Relaxed point defects in InSeCl (P21/c)

Each is one defect in a periodic cell, named by the atoms that it adds and removes. Nearby atoms may have rearranged, and its site needn't be the most stable one. Unless it was free, the lattice is the bulk crystal's, which may come from another functional.

Zn in place of one In atom (Cl16In15Se16Zn, charge +1), relaxed in r2SCAN+rVV10:
48
Lattice="-3.747 7.5037 -6.4929 -3.747 -7.5037 -6.4929 -13.322 0 -0.4925" pbc="T T T"
Zn -8.007 0.906 -12.187
In -15.247 0.887 -11.541
Cl -17.197 -2.773 -10.372
Se -13.9 -0.86 -10.168
Se -7.855 -0.338 -10.1
Se -17.42 0.878 -9.99
Se -10.107 0.588 -9.891
Cl -10.663 -2.888 -9.829
Cl -14.037 2.774 -9.826
Cl -7.272 2.981 -9.612
In -16.694 -4.57 -8.588
In -16.088 -0.9 -8.604
In -16.637 2.81 -8.367
In -9.52 2.779 -8.208
In -9.832 -4.797 -8.127
In -9.993 -1.116 -7.972
Se -15.382 -2.879 -7.082
Cl -15.354 -6.563 -6.965
Cl -15.452 0.982 -6.862
Se -11.901 2.767 -6.881
Se -15.495 4.729 -6.913
Cl -5.341 6.615 -6.869
Cl -12.195 -0.969 -6.79
Cl -12.071 6.542 -6.826
Se -8.663 -2.882 -6.717
Se -8.597 4.726 -6.677
Cl -8.695 -6.588 -6.59
Se -12.082 -4.662 -6.639
Cl -5.386 -0.953 -6.594
Cl -8.767 0.823 -6.561
Se -5.448 -4.678 -6.415
Se -5.564 2.856 -6.417
In -10.897 4.709 -5.33
In -10.853 -2.962 -5.081
In -4.231 -2.837 -4.985
In -11.307 1.018 -5.045
In -4.481 4.817 -5.029
In -4.794 0.936 -4.839
Cl -13.451 -2.862 -3.73
Se -10.138 -0.911 -3.662
Se -13.562 0.934 -3.641
Se -3.429 -0.831 -3.479
Cl -10.224 2.871 -3.542
Cl -6.707 -2.942 -3.418
Cl -3.703 3.016 -3.263
Se -6.928 0.825 -3.232
In -12.378 -0.965 -2.216
In -5.549 -0.953 -1.882

Zn in place of one In atom (Cl16In15Se16Zn, atomic moments summing to 0.7 μB), relaxed in r2SCAN+rVV10:
48
Lattice="-3.747 7.5037 -6.4929 -3.747 -7.5037 -6.4929 -13.322 0 -0.4925" pbc="T T T"
In -15.164 0.919 -11.572
Zn -8.567 0.922 -11.542
Cl -17.197 -2.835 -10.266
Se -13.912 -0.887 -10.158
Se -7.5 -0.675 -10.006
Se -17.375 0.886 -10.049
Cl -10.606 -2.836 -9.915
Se -10.515 0.853 -9.866
Cl -14.005 2.8 -9.939
Cl -7.374 2.86 -9.68
In -16.138 -0.95 -8.637
In -16.59 -4.723 -8.422
In -16.598 2.81 -8.441
In -9.585 -0.996 -8.258
In -9.882 -4.721 -8.187
In -9.711 2.81 -8.237
Se -15.355 -2.852 -7.043
Se -15.388 4.666 -7.002
Cl -15.378 -6.567 -6.939
Cl -11.969 -0.949 -6.901
Cl -15.467 0.946 -6.873
Cl -12.034 6.561 -6.854
Se -8.653 -2.881 -6.76
Se -12.017 2.808 -6.784
Se -12.101 -4.646 -6.671
Se -8.655 4.7 -6.732
Cl -5.334 6.622 -6.697
Cl -8.778 -6.578 -6.602
Cl -5.358 -0.939 -6.615
Cl -8.752 0.903 -6.614
Se -5.437 -4.693 -6.395
Se -5.494 2.865 -6.44
In -10.915 4.691 -5.29
In -10.862 -2.855 -5.207
In -11.345 0.969 -5.07
In -4.316 4.764 -5.054
In -4.226 -2.846 -4.99
In -4.712 0.95 -4.848
Cl -13.453 -2.833 -3.729
Se -10.146 -0.898 -3.661
Se -13.574 0.911 -3.602
Cl -10.23 2.836 -3.528
Cl -6.794 -2.845 -3.447
Se -3.466 -0.877 -3.433
Se -6.911 0.883 -3.3
Cl -3.63 2.9 -3.277
In -12.374 -0.916 -2.13
In -5.653 -0.945 -1.895
